Relaxed surfaces of Cs2CrO4 (Pnma)

Miller indices refer to the conventional cell with roughly a = 8.4 Å, b = 6.3 Å, c = 11.2 Å. A slab's termination, or an adsorbate's site, needn't be the most stable one. Unless it was free, the lattice is the bulk crystal's, which may come from another functional.

A (210) slab (12 Cr, 24 Cs and 48 O atoms), relaxed in r2SCAN:
84
Lattice="11.2194 0 0 0 15.1622 0 0 0 27.4248" pbc="T T F"
O 9.189 6.688 8.379
O 7.64 14.27 8.379
O 5.197 0.114 9.055
O 0.413 7.695 9.055
Cs 9.211 3.869 9.213
Cs 7.618 11.45 9.213
Cr 10.079 7.472 9.504
Cr 6.75 15.053 9.504
O 7.439 1.358 9.833
O 1.082 3.518 9.753
O 9.39 8.939 9.833
O 4.527 11.099 9.753
Cs 6.588 7.204 10.03
Cs 10.241 14.785 10.03
Cs 4.552 2.648 10.51
Cs 1.058 10.229 10.51
O 1.662 1.113 10.835
O 3.947 8.694 10.835
O 10.068 6.562 10.891
O 6.761 14.143 10.891
Cr 0.915 2.563 11.062
Cs 1.96 6.225 11.149
Cr 4.695 10.144 11.062
Cs 3.65 13.806 11.149
O 10.526 2.297 11.339
O 6.303 9.878 11.339
O 7.204 4.314 11.584
O 9.626 11.895 11.584
O 1.56 3.339 12.359
O 4.852 5.271 12.414
O 4.05 10.92 12.359
O 0.758 12.852 12.414
Cs 7.81 1.416 12.771
Cr 6.427 5.039 12.839
Cs 9.019 8.997 12.771
Cr 10.402 12.62 12.839
O 7.113 6.501 13.148
O 9.717 14.082 13.148
O 4.689 1.126 13.243
O 0.921 8.707 13.243
Cs 10.099 4.748 13.395
Cs 6.731 12.329 13.395
Cs 1.121 0.479 14.03
Cs 4.489 8.06 14.03
O 6.531 4.101 14.181
O 10.298 11.682 14.181
O 1.503 6.307 14.277
O 4.107 13.888 14.277
Cr 4.792 0.188 14.586
Cr 0.818 7.769 14.586
Cs 3.409 3.811 14.654
Cs 2.201 11.392 14.654
O 10.461 7.537 15.011
O 6.368 15.118 15.011
O 9.66 1.888 15.066
O 7.169 9.469 15.066
O 4.016 0.913 15.841
O 1.594 8.494 15.841
O 0.693 2.93 16.086
O 4.917 10.511 16.086
Cs 7.57 6.583 16.275
Cs 9.259 14.164 16.275
Cr 10.305 2.664 16.363
Cr 6.524 10.245 16.363
O 4.459 6.246 16.534
O 1.151 13.827 16.534
O 9.557 4.114 16.59
O 7.272 11.695 16.59
Cs 6.667 2.579 16.915
Cs 10.162 10.16 16.915
Cs 0.978 5.603 17.394
Cs 4.632 13.185 17.394
O 3.78 3.869 17.592
O 1.83 11.45 17.592
O 10.137 1.709 17.672
O 6.692 9.29 17.672
Cr 4.47 5.336 17.921
Cr 1.14 12.917 17.921
Cs 2.008 1.358 18.212
Cs 3.602 8.939 18.212
O 6.023 5.113 18.369
O 10.807 12.694 18.369
O 3.58 6.119 19.046
O 2.03 13.7 19.046
